Relaxed structures: Pm-3m ThTe(100) on Cmc21 Ca3Ti2O7(100)

2 cells of ThTe(100) on 1 of Ca3Ti2O7(100), with [01-1] along [010]; the film is strained by −0.2% and −0.9% in the plane and +0.7% along its normal. The learned potential PET-MAD placed the film on the substrate, for up to three pairs of terminations. DFT then relaxed up to 6 Å on each side of the interface, with the rest of the substrate held and the rest of the film rigid, and the same atoms of each slab alone.

The interface (12 Ca, 28 O, 6 Te, 6 Th and 8 Ti atoms), relaxed in r2SCAN+rVV10:
60
Lattice="5.3996 0 0 0 5.4357 0 0 0 43.2" pbc="T T F"
O 3.705 0.065 6.893
O 1.698 2.784 6.892
Ca 1.457 0.459 7.104
Ca 3.951 3.181 7.104
O 5.151 1.801 8.515
O 0.252 4.52 8.516
Ti 4.054 0.261 8.748
Ti 1.35 2.978 8.746
O 2.455 1.294 9.049
O 2.946 4.013 9.05
Ca 1.363 0.009 10.711
O 4.432 0.291 10.696
Ca 4.04 2.73 10.711
O 0.969 3.008 10.696
O 2.491 1.343 12.32
O 2.909 4.061 12.32
Ti 4.052 0.228 12.615
Ti 1.348 2.946 12.615
O 5.189 1.768 12.853
O 0.211 4.486 12.853
Ca 1.393 0.407 14.327
Ca 4.006 3.125 14.327
O 3.713 0.103 14.521
O 1.687 2.821 14.521
O 1.013 0.103 16.554
O 4.387 2.821 16.554
Ca 4.093 0.407 16.748
Ca 1.306 3.125 16.748
O 2.489 1.768 18.222
O 2.911 4.486 18.222
Ti 1.352 0.228 18.46
Ti 4.048 2.946 18.46
O 5.191 1.343 18.755
O 0.209 4.061 18.755
Ca 4.099 0.019 20.353
O 1.741 0.271 20.425
Ca 1.3 2.736 20.353
O 3.658 2.988 20.425
O 5.315 1.465 22.123
O 0.084 4.182 22.123
Ti 1.392 0.184 22.27
Ti 4.007 2.902 22.27
O 2.62 1.626 22.622
O 2.779 4.344 22.623
Ca 4.131 0.26 23.899
Ca 1.267 2.977 23.899
O 1.046 0.149 24.394
O 4.353 2.866 24.394
Th 1.342 0.196 26.545
Th 4.056 2.913 26.545
Te 4.042 0.196 28.739
Te 1.352 2.914 28.739
Th 1.346 0.195 30.664
Th 4.047 2.913 30.664
Te 4.047 0.196 32.577
Te 1.347 2.914 32.577
Th 1.344 0.184 34.634
Th 4.043 2.902 34.634
Te 4.042 0.189 36.364
Te 1.342 2.906 36.364

The strained slab of Pm-3m ThTe(100) alone (6 Te and 6 Th atoms), relaxed in r2SCAN+rVV10:
12
Lattice="5.3996 0 0 0 5.4357 0 0 0 22.4" pbc="T T F"
Th 1.348 0.192 6.436
Th 4.048 2.91 6.436
Te 4.047 0.192 8.246
Te 1.347 2.91 8.246
Th 1.348 0.193 10.18
Th 4.047 2.91 10.18
Te 4.047 0.193 12.102
Te 1.347 2.91 12.102
Th 1.344 0.181 14.158
Th 4.044 2.899 14.158
Te 4.042 0.185 15.889
Te 1.343 2.903 15.889
